Crystal record: Pb2HgS2Br2 (C2/m)

This crystal was built from Pb2HgS2I2 (C2/m; itself a constructed crystal) by replacing I by Br.

VASP relaxed the cell in rev-vdW-DF2, with PBE PAW potentials (S, Br, Hg, Pb_d), a 450 eV cutoff, Gaussian smearing of 0.02 eV. That geometry also served for the hybrid HSE06 (VASP). A copy was also relaxed with r2SCAN+rVV10 (VASP).

Computing times, on virtual CPUs of a shared Intel Xeon server
Method | k-points | One run
rev-vdW-DF2 (VASP) | 6×6×6 | 2.8 min on 4 CPUs
r2SCAN+rVV10 (VASP) | 6×6×6 | 3.7 min on 16 CPUs
SCAN+rVV10 (VASP) | 6×6×6 | 4.3 min on 8 CPUs
HSE06 (VASP) | 4×4×4 | 8.5 min on 16 CPUs
DD-r2SCANH (VASP) | 4×4×4 | 9 min on 16 CPUs
One run is the wall time to compute the 7-atom cell from scratch, at fixed geometry with those k-points, plus any analysis of its bands, orbitals and charges, which differs between methods. One run of DD-r2SCANH (VASP) leaves out the run for its permittivity.

Spin-orbit coupling is left out of the properties listed below, though the crystal holds Hg and Pb. The formation energy's elemental references include the Br2 molecule and the S8 molecule.

The crystal is monoclinic (C2/m). Its primitive cell in POSCAR format:
Pb2HgS2Br2
1.0
0 -4.2557 0
-7.0706 2.1279 -0.3698
-1.5987 2.1279 -7.1161
S Br Hg Pb
2 2 1 2
Direct
0.8081 0.6991 0.9171
0.1919 0.3009 0.0829
0.5511 0.7613 0.3409
0.4489 0.2387 0.6591
0 0 0
0.8531 0.4266 0.2796
0.1469 0.5734 0.7204

Property | Method and value
Band gap (eV) | rev-vdW-DF2 gives 1.95, HSE06 gives 2.85, r2SCAN+rVV10 gives 2.36
Formation energy (eV/atom) | rev-vdW-DF2 gives −0.712
Volume per atom (Å³) | rev-vdW-DF2 gives 30.23, r2SCAN+rVV10 gives 29.85
Bulk modulus (GPa) | rev-vdW-DF2 gives 23, r2SCAN+rVV10 gives 25
Shear modulus (GPa) | rev-vdW-DF2 gives 10, r2SCAN+rVV10 gives 11
Debye temperature from elasticity (K) | rev-vdW-DF2 gives 131, r2SCAN+rVV10 gives 138

In rev-vdW-DF2 the gap is indirect; the valence edge is mainly S p.

At 0 K, local-orbital LDA in the program SIESTA finds no imaginary vibration at the zone centre.